Relaxed point defects in Sr2GeSe4 (P21/m)

Each is one defect in a periodic cell, named by the atoms that it adds and removes. Nearby atoms may have rearranged, and its site needn't be the most stable one. Unless it was free, the lattice is the bulk crystal's, which may come from another functional.

Ge in place of one Sr atom (Ge9Se32Sr15, charge +2), loosely relaxed in r2SCAN+rVV10:
56
Lattice="-4.2716 6.9799 -8.1289 -4.2716 -6.9799 -8.1289 -14.0004 0 -0.2357" pbc="T T T"
Se -16.257 0.009 -14.42
Se -19.876 1.446 -14.08
Se -9.253 -0.109 -14.047
Se -12.3 2.099 -13.296
Sr -18.552 -1.656 -12.961
Sr -11.517 -1.84 -12.786
Sr -15.219 1.97 -11.806
Sr -8.286 1.83 -11.74
Se -14.285 -1.276 -11.489
Se -7.337 -1.904 -11.333
Se -17.398 -3.524 -10.517
Se -17.598 0.176 -10.484
Se -10.605 3.464 -10.463
Se -17.671 3.761 -10.43
Se -10.63 -3.534 -10.323
Se -10.51 0.066 -10.288
Ge -16.108 -1.589 -10.086
Ge -9.149 -1.762 -9.817
Ge -9.179 5.22 -9.804
Ge -16.119 5.326 -9.611
Se -14.067 -4.9 -9.088
Se -6.898 -5.591 -8.927
Se -13.92 1.345 -8.938
Se -6.881 1.498 -8.887
Sr -12.697 -1.687 -8.767
Sr -5.74 -1.602 -8.7
Sr -12.582 5.096 -8.695
Sr -5.808 5.348 -8.536
Ge -16.472 -4.538 -8.167
Sr -16.865 1.76 -7.881
Sr -9.821 1.843 -7.804
Sr -9.745 -5.111 -7.742
Se -15.769 -1.931 -7.728
Se -8.607 -2.035 -7.55
Se -15.445 4.6 -7.523
Se -8.763 5.024 -7.496
Ge -13.413 -5.226 -6.805
Ge -6.271 -5.312 -6.691
Ge -13.381 1.673 -6.679
Se -4.556 -3.629 -6.599
Ge -6.393 1.633 -6.596
Se -11.908 -0.103 -6.197
Se -12.147 -3.406 -6.141
Se -12.002 3.482 -6.09
Se -5.013 3.472 -6.116
Se -4.968 -0.158 -6.009
Se -15.196 1.501 -5.175
Se -8.228 1.672 -5.114
Sr -14.34 -1.53 -4.83
Sr -7.411 -1.538 -4.643
Sr -11.028 1.477 -3.751
Sr -4.041 1.807 -3.566
Se -3.06 -1.87 -3.13
Se -10.133 -1.652 -3.114
Se -6.294 0.075 -2.108
Se -13.097 0.365 -1.441
